Relaxed structures: amorphous Al63La37 oxynitride with 17% N

A learned potential made each cell by melting and quenching, and DFT then relaxed it at 0 K.

A cell of the glass, with its volume free (Al26La16N10O48), relaxed in r2SCAN+rVV10:
100
Lattice="11.1297 0 0 0 11.1297 0 0 0 11.1297" pbc="T T T"
La 7.466 7.645 0.03
O 4.638 0.775 0.316
Al 1.903 5.694 0.43
N 5.463 8.911 0.424
Al 4.106 10.193 0.389
Al 8.817 3.071 0.638
O 3.079 7.008 0.618
O 9.531 6.518 0.721
N 2.594 4.032 0.778
La 5.315 3.791 0.953
O 10.895 10.783 1.032
La 1.496 8.822 1.07
La 6.821 0.085 1.162
O 7.777 4.384 1.222
Al 9.613 9.608 1.183
O 0.806 6.169 1.81
O 1.185 1.822 1.862
N 8.007 9.406 1.913
O 3.471 9.954 2.031
Al 10.818 0.943 2.244
N 9.395 2.167 2.175
Al 10.237 6.729 2.338
Al 2.345 3.045 2.355
La 4.676 7.73 2.404
O 10.551 8.504 2.37
O 6.375 2.217 2.531
O 5.814 5.609 2.61
Al 7.544 5.267 2.721
O 4.031 3.113 2.866
O 8.526 6.699 3.067
Al 7.936 2.368 3.296
Al 1.385 5.641 3.374
Al 8.05 8.443 3.439
O 5.72 0.126 3.579
O 1.608 9.328 3.564
Al 2.951 10.478 3.629
Al 4.908 1.739 3.696
O 1.512 3.92 3.67
O 2.863 6.455 3.746
O 10.706 0.059 3.798
O 3.146 1.037 4.005
O 7.917 4.078 3.96
Al 11.007 9.433 4.028
O 10.928 6.092 4.059
N 6.377 8.324 4.095
La 10.399 3.434 4.498
O 9.263 8.963 4.626
La 4.473 4.921 4.682
Al 5.771 9.935 4.653
O 8.367 1.715 4.897
O 3.936 9.67 4.911
O 5.169 2.649 5.245
La 2.385 7.768 5.745
O 0.298 9.069 5.798
O 4.779 6.823 5.936
Al 6.23 7.79 5.862
La 9.559 0.03 6.018
O 0.027 1.938 6.1
La 2.477 2.173 6.06
La 9.982 7.031 6.086
O 2.852 4.448 6.199
La 7.193 3.424 6.26
O 9.497 4.349 6.4
O 7.666 6.974 6.52
N 6.035 9.635 6.499
Al 4.264 10.045 6.713
O 3.41 0.37 7.014
N 1.045 6.438 7.27
O 3.328 8.864 7.618
Al 2.159 4.986 7.752
O 8.05 2.103 7.901
O 6.472 5.022 7.945
O 8.58 9.901 7.885
La 10.252 2.96 8.121
Al 7.443 6.487 8.205
Al 6.828 9.813 8.179
O 1.351 3.489 8.27
La 1.792 10.558 8.581
O 10.649 0.383 8.702
O 3.605 5.283 8.759
Al 0.578 7.145 8.843
O 6.653 8.019 8.843
O 0.01 8.774 8.916
N 6.077 0.14 9.1
Al 5.206 4.643 9.096
O 8.943 6.21 9.142
Al 9.829 9.973 9.123
Al 7.04 1.699 9.261
O 2.885 1.377 9.458
O 5.452 2.827 9.451
Al 4.596 1.146 9.678
La 4.178 7.676 9.685
N 0.718 6.02 10.197
N 2.781 9.601 10.416
O 5.666 5.629 10.504
Al 10.062 5.601 10.464
La 1.391 2.634 10.599
O 10.007 3.79 10.616
O 9.083 9.456 10.621
O 7.766 1.976 10.836

A cell of the glass, with its volume free (Al27La15N10O48), relaxed in r2SCAN+rVV10:
100
Lattice="11.0442 0 0 0 11.0442 0 0 0 11.0442" pbc="T T T"
Al 6.699 3.263 0.008
O 3.42 2.805 0.175
O 9.934 1.157 0.398
O 6.325 1.623 0.467
Al 5.949 8.809 0.594
O 3.594 5.457 0.723
O 9.165 5.979 0.692
O 0.716 9.946 0.811
Al 1.838 5.682 0.992
O 4.246 8.566 0.984
O 7.001 4.476 1.246
O 6.79 7.396 1.202
La 10.189 8.061 1.5
La 4.37 0.377 1.569
O 1.973 1.174 1.647
O 1.792 7.35 1.622
Al 2.424 2.848 1.651
O 6.362 10.098 1.744
La 8.224 0.659 1.845
N 1.165 4.142 1.788
Al 8.273 5.414 2.261
Al 1.322 10.734 2.294
Al 3.245 8.147 2.429
O 9.411 4.07 2.654
La 5.072 5.063 2.696
O 2.75 9.817 2.77
O 3.735 2.902 2.856
O 8.9 9.734 2.994
Al 0.045 3.999 3.209
O 9.034 6.818 3.178
La 6.862 8.579 3.446
O 7.218 2.062 3.47
O 0.087 10.937 3.527
N 4.305 7.17 3.591
O 7.075 5.322 3.792
O 10.91 2.667 4.347
O 0.306 5.376 4.312
Al 3.282 2.569 4.526
Al 10.16 6.72 4.532
O 10.806 8.311 4.546
Al 9.897 9.811 4.59
N 5.787 10.542 4.592
Al 6.244 1.259 4.655
Al 0.485 1.091 4.794
O 2.269 1.171 4.763
La 8.485 3.507 4.926
O 4.856 2.18 5.262
O 2.828 4.084 5.281
Al 3.713 7.127 5.278
O 8.268 9.219 5.584
Al 1.496 5.161 5.651
O 2 6.874 5.677
O 9.308 5.908 5.88
N 10.37 0.089 6.017
O 7.521 1.06 5.974
Al 6.952 10.316 6.034
La 3.878 10.748 6.22
La 6.991 6.438 6.273
O 4.001 8.412 6.449
O 4.537 6.037 6.573
Al 9.059 1.093 6.925
N 6.989 4.27 7.047
Al 1.378 7.984 7
O 1.697 9.733 6.952
N 9.539 2.82 7.168
La 4.702 3.687 7.238
O 1.26 1.632 7.303
N 0.73 4.853 7.314
Al 10.221 5.889 7.418
O 10.746 7.58 7.444
Al 0.604 11.026 7.375
N 5.965 10.085 7.517
Al 0.231 3.068 7.71
Al 3.921 7.222 7.813
O 4.313 1.51 8.109
Al 8.356 3.784 8.188
N 7.47 7.508 8.279
La 9.163 9.095 8.337
O 8.545 0.28 8.376
N 2.246 7.246 8.458
Al 6.124 8.701 8.655
O 9.286 5.234 8.757
Al 1.679 5.525 8.844
O 3.104 4.46 8.958
La 6.321 0.689 9.148
O 4.832 7.653 9.226
O 0.429 10.749 9.154
La 2.403 1.504 9.518
O 0.551 3.017 9.452
O 8.017 3.243 9.875
O 5.585 4.172 10.015
La 7.343 6.131 10.206
O 6.502 9.54 10.163
La 2.552 8.709 10.406
Al 3.929 4.321 10.484
O 0.99 5.706 10.483
O 3.623 10.798 10.499
O 9.51 9.336 10.692
Al 10.605 10.75 10.722
La 10.262 3.841 11.021

A cell of the glass, with its volume free (Al26La16N10O48), relaxed in r2SCAN+rVV10:
100
Lattice="11.0886 0 0 0 11.0886 0 0 0 11.0886" pbc="T T T"
Al 1.056 4.077 0.005
La 10.642 10.443 0.029
Al 9.468 2.415 0.298
O 8.384 3.808 0.283
N 5.255 4.122 0.343
Al 2.804 1.212 0.409
N 0.944 5.914 0.353
Al 5.062 6.006 0.38
N 2.624 3.218 0.493
O 6.856 6.459 0.556
Al 2.559 6.896 0.704
O 10.877 3.241 1.027
O 7.255 9.097 1.024
N 9.752 7.694 1.152
O 4.26 0.579 1.304
O 9.265 0.999 1.329
O 2.492 8.552 1.397
Al 7.959 7.596 1.514
La 6.744 0.272 1.634
Al 3.679 4.153 1.696
O 1.703 0.747 1.788
N 3.887 6.018 1.849
Al 1.928 10.075 2.104
La 10.112 5.22 2.224
O 0.205 9.819 2.382
Al 10.591 8.24 2.698
O 6.453 2.237 2.763
La 10.916 1.645 3.145
O 7.978 6.802 3.102
La 6.219 4.932 3.245
O 3.873 3.497 3.336
O 0.353 6.818 3.314
La 4.077 8.173 3.449
La 4.124 0.914 3.546
O 5.706 10.212 3.62
O 2.7 10.109 3.661
O 8.091 3.873 4.081
O 10.687 3.977 4.076
Al 7.502 2.191 4.164
O 9.753 8.673 4.216
O 8.921 1.206 4.472
O 5.587 6.804 4.521
Al 8.606 7.44 4.682
O 0.595 0.868 5.118
Al 3.847 3.684 5.1
O 6.315 1.496 5.275
O 2.54 7.824 5.32
La 0.729 9.653 5.348
Al 9.365 4.224 5.37
O 5.434 4.306 5.538
La 0.839 5.959 5.459
O 9.154 5.984 5.511
O 3.655 2.048 5.842
O 2.564 4.512 5.858
La 6.566 10.397 5.853
O 7.644 8.212 5.981
O 4.065 10.039 6.124
La 6.257 6.332 6.63
La 9.929 1.302 6.661
O 8.35 3.46 6.688
O 10.835 3.925 6.708
Al 3.394 8.467 6.7
Al 3.71 0.562 6.798
O 11.065 7.643 6.9
O 10.475 10.289 7.099
La 6.213 2.747 7.241
O 7.899 0.503 7.575
La 1.826 3.174 7.615
N 4.402 7.299 7.653
O 2.29 0.622 7.782
O 5.17 0.679 7.759
La 9.184 8.595 7.918
O 2.11 9.024 7.856
O 1.784 6.123 8.205
Al 1.027 7.681 8.296
La 9.515 4.302 8.709
Al 3.449 6.022 8.708
O 3.804 4.245 8.771
Al 2.408 10.403 8.971
O 6.881 5.088 9.177
Al 7.95 0.826 9.338
N 6.695 8.122 9.275
Al 4.832 8.183 9.264
O 7.044 2.47 9.411
O 4.104 9.866 9.383
Al 5.043 0.324 9.503
O 0.55 3.632 9.465
N 9.306 6.507 9.548
O 9.53 1.631 9.785
O 0.3 8.36 9.754
O 8.854 10.044 9.782
Al 7.514 6.584 9.896
O 3.931 1.619 9.977
N 6.583 0.04 10.332
Al 3.988 3.35 10.307
N 3.907 6.9 10.319
Al 7.269 9.463 10.37
O 1.766 11.075 10.449
Al 6.841 3.827 10.511
Al 10.646 7.034 10.743

A cell of the glass, with its volume free (Al26La15N9O48), relaxed in r2SCAN+rVV10:
98
Lattice="11.0492 0 0 0 11.0492 0 0 0 11.0492" pbc="T T T"
N 6.694 4.491 0.123
O 7.992 9.997 0.12
Al 8.721 0.675 0.237
O 9.051 2.503 0.239
O 6.378 7.666 0.24
Al 5.688 0.386 0.434
O 1.889 5.89 0.373
La 1.144 1.446 0.519
O 10.022 5.075 0.704
La 4.467 5.317 0.734
O 7.02 1.36 0.82
Al 2.072 7.577 0.759
O 4.232 1.28 0.934
Al 7.434 3.068 1.011
O 3.767 7.751 1.144
O 2.208 10.46 1.054
O 2.592 3.581 1.165
O 5.023 10.016 1.285
La 8.05 6.101 1.522
Al 5.51 8.272 1.666
O 9.388 8.274 1.781
Al 8.33 9.727 1.858
N 9.379 0.142 2.004
Al 3.737 2.605 2.01
Al 3.537 10.94 2.116
O 1.06 7.56 2.199
La 0.723 4.968 2.278
O 0.348 2.64 2.425
O 5.742 6.611 2.529
O 4.933 3.714 2.56
N 7.772 3.551 2.751
O 7.024 8.994 2.835
Al 10.553 7.859 3.017
N 2.924 1.488 3.163
La 9.322 1.908 3.408
O 9.895 6.268 3.432
Al 6.215 3.318 3.717
O 3.801 10.229 3.743
Al 1.479 2.358 3.788
Al 5.48 6.126 4.24
O 0.06 8.968 4.183
La 2.385 8.41 4.299
O 1.714 4.043 4.388
O 5.657 1.644 4.484
Al 3.922 0.826 4.585
Al 7.153 8.845 4.617
O 6.325 4.663 4.849
N 3.829 6.54 4.813
O 0.39 1.61 4.934
O 6.655 7.22 5.07
La 8.675 5.717 5.327
O 8.274 0.954 5.413
Al 2.607 5.311 5.422
O 6.048 9.92 5.395
Al 6.574 0.508 5.578
O 8.622 8.902 5.628
La 10.499 10.557 5.674
O 1.313 6.532 5.808
O 9.646 3.878 6.162
N 3.334 1.104 6.259
O 1.603 9.701 6.335
La 0.787 3.054 6.742
N 2.996 4.183 6.857
La 5.253 7.899 7.048
Al 2.719 10.768 7.224
O 6.339 0.826 7.307
La 8.221 2.475 7.386
O 9.274 6.865 7.39
Al 8.726 8.604 7.417
O 10.427 1.393 7.608
La 1.188 7.754 7.703
O 3.824 9.498 7.779
La 4.331 2.164 8.045
N 10.171 9.515 8.122
Al 3.495 5.231 8.159
O 6.297 3.55 8.271
O 3.439 6.921 8.28
N 7.129 8.983 8.345
Al 9.96 0.174 8.746
Al 6.832 10.78 8.682
O 6.449 6.329 8.828
O 2.463 0.456 8.892
Al 9.632 6.062 8.905
O 0.339 5.801 9.038
O 8.276 0.692 9.162
O 8.844 4.474 9.177
Al 6.93 4.723 9.392
O 3.197 4.421 9.651
Al 7.16 7.734 9.726
O 5.493 0.115 9.768
O 0.482 3.373 10.122
Al 1.494 4.83 10.09
O 8.849 7.157 10.08
La 3.494 9.752 10.093
O 1.526 8.37 10.324
O 10.454 0.278 10.433
Al 9.875 3.823 10.557
La 10.351 8.972 10.754

A cell of the glass, with its volume free (Al27La15N10O48), relaxed in r2SCAN+rVV10:
100
Lattice="11.2417 0 0 0 11.2417 0 0 0 11.2417" pbc="T T T"
O 2.513 9.201 0.181
Al 1.996 2.567 0.296
O 10.643 5.267 0.332
N 9.06 1.486 0.381
O 8.331 4.008 0.377
Al 3.989 8.328 0.368
Al 9.389 6.453 0.554
O 2.173 0.811 0.74
Al 10.063 3.196 0.691
La 1.139 7.249 0.827
N 10.075 8.145 0.897
Al 7.07 5.06 1.115
O 3.549 6.855 1.258
O 6.866 11.027 1.519
O 4.875 9.159 1.617
Al 6.663 9.25 1.647
N 2.445 3.508 1.844
Al 8.353 0.683 1.884
O 8.237 6.174 1.906
N 5.733 4.29 2.038
La 4.221 0.2 2.253
O 10.795 3.226 2.308
Al 10.241 9.066 2.43
La 0.458 0.767 2.606
O 0.71 9.411 2.572
O 9.529 10.733 2.602
Al 4.037 3.764 2.732
O 0.955 6.066 2.652
Al 0.995 4.31 2.791
O 7.921 2.052 2.91
Al 6.466 2.992 3.147
N 6.912 8.473 3.325
O 4.844 2.23 3.377
La 4.586 7.218 3.396
Al 8.239 7.164 3.487
O 2.329 11.197 3.582
O 9.731 8.064 3.801
O 3.757 5.017 3.94
Al 1.755 9.59 4.027
O 2.745 8.147 4.21
O 4.956 10.738 4.219
La 9.55 3.4 4.378
O 0.453 4.346 4.518
O 8.177 5.818 4.641
O 10.807 1.289 4.685
Al 6.261 9.658 4.673
O 6.827 3.364 4.848
La 0.897 6.678 5.046
O 0.614 9.49 5.334
La 9.427 10.208 5.326
O 7.236 10.94 5.423
Al 3.971 4.785 5.642
Al 7.085 4.9 5.641
La 5.393 1.363 5.718
O 5.666 8.538 5.918
O 5.505 5.583 6.102
O 3.888 3.149 6.177
Al 11.015 1.542 6.43
O 2.73 5.724 6.476
O 9.73 2.75 6.607
O 8.471 8.742 6.859
O 10.442 0.051 7.186
O 0.097 7.304 7.153
N 7.731 4.695 7.346
Al 6.781 8.716 7.293
O 1.036 2.016 7.51
La 4.002 7.511 7.628
La 0.818 9.522 7.672
La 9.225 6.72 7.839
N 3.114 9.556 7.798
La 2.431 3.645 7.947
Al 6.17 5.44 7.935
Al 9.017 3.58 7.974
O 4.688 1.177 8.101
N 6.551 7.195 8.316
O 6.025 10.01 8.297
Al 4.355 10.654 8.418
O 10.334 4.561 8.723
O 4.688 4.881 8.684
O 8.433 2.378 9.107
La 10.552 0.997 9.515
O 1.058 10.848 9.679
Al 4.6 1.684 9.802
O 9.266 10.098 9.804
O 1.772 5.41 10.014
Al 0.192 4.604 10.114
O 8.929 6.998 10.138
Al 6.413 7.415 10.14
O 4.598 7.667 10.135
La 7.157 10.935 10.133
O 4.111 11.194 10.216
O 3.298 2.756 10.271
O 6.12 2.017 10.607
Al 7.803 2.564 10.73
Al 2.39 10.786 10.733
N 0.333 2.882 10.803
Al 8.994 8.687 10.78
La 4.094 5.105 10.927
O 6.368 5.861 10.987
N 7.158 8.777 11.176

A cell of the glass, with its volume free (Al26La16N10O48), relaxed in r2SCAN+rVV10:
100
Lattice="11.1136 0 0 0 11.1136 0 0 0 11.1136" pbc="T T T"
O 3.836 9.477 0.006
Al 3.372 0.156 0.087
Al 0.365 3.597 0.072
Al 8.256 8.904 0.189
O 9.812 3.835 0.562
N 10.036 9.405 0.617
Al 6.606 0.406 0.749
O 1.729 0.242 0.804
O 1.599 7.703 1.116
N 4.769 0.599 1.218
Al 9.568 11.094 1.234
O 1.267 3.057 1.472
O 7.334 4.952 1.651
La 2.342 5.347 1.745
N 7.423 8.145 1.717
O 9.858 6.172 1.771
Al 1.155 1.446 2.098
Al 9.117 4.471 2.081
N 7.863 0.058 2.239
La 6.107 2.868 2.187
La 0.805 9.489 2.241
O 4.341 4.266 2.52
Al 8.802 7.235 2.608
N 10.628 0.692 2.672
O 8.423 2.82 2.806
Al 4.047 0.376 2.899
Al 7.732 9.453 2.999
La 5.715 6.18 3.119
O 3.555 6.815 3.234
O 2.479 1.182 3.259
Al 8.936 1.223 3.365
O 9.525 8.732 3.423
O 4.043 10.021 3.85
O 5.145 1.382 3.915
O 9.681 4.499 3.888
O 1.21 5.626 3.906
O 7.949 6.606 4.028
O 6.573 3.93 4.403
Al 2.626 6.357 4.636
O 6.899 9.098 4.572
N 1.145 9.417 4.627
Al 8.395 3.443 4.689
Al 10.867 5.374 4.845
La 3.528 2.829 4.91
Al 10.596 8.618 4.863
Al 2.955 9.293 5.006
N 8.579 1.54 5.185
Al 7.257 7.487 5.328
La 5.878 11.086 5.528
La 0.278 0.516 5.587
O 10.601 7.013 5.554
O 3.062 4.999 5.701
O 2.951 7.67 5.721
N 5.768 6.398 5.85
O 1.657 2.271 5.916
Al 6.535 4.687 5.99
O 9.972 9.724 6.035
O 8.202 4.359 6.301
O 10.86 4.547 6.396
O 3.843 9.905 6.535
Al 4.279 5.533 6.811
O 7.987 7.68 6.893
Al 8.509 0.968 6.974
O 4.248 1.373 6.989
O 5.26 4.059 7.039
Al 8.963 9.118 7.327
N 7.675 10.389 7.349
La 1.286 8.188 7.468
La 5.272 8.202 7.515
O 1.608 10.808 7.589
La 9.406 5.892 7.652
Al 3.375 0.032 7.842
O 10.074 1.166 7.751
La 1.162 3.5 7.765
O 3.702 6.546 8.114
O 7.189 1.587 8.238
O 10.213 8.448 8.39
O 1.022 6.06 8.479
O 5.141 10.471 8.795
La 4.925 2.57 8.88
Al 6.911 10.992 8.86
O 3.184 4.056 8.986
O 7.949 4.841 9.213
Al 2.581 5.671 9.44
O 3.136 0.787 9.544
La 0.325 0.073 9.604
O 0.249 2.615 9.741
O 5.694 7.879 9.679
O 1.653 8.661 9.723
La 8.768 2.678 9.841
O 8.51 7.475 10.272
Al 5.406 9.445 10.32
N 7.052 10.237 10.599
La 6.855 6.09 10.711
La 10.824 7.235 10.675
O 1.19 5.105 10.789
O 3.461 6.471 10.801
O 9.598 0.845 10.858
Al 2.764 8.08 10.953
O 6.748 2.029 11.056
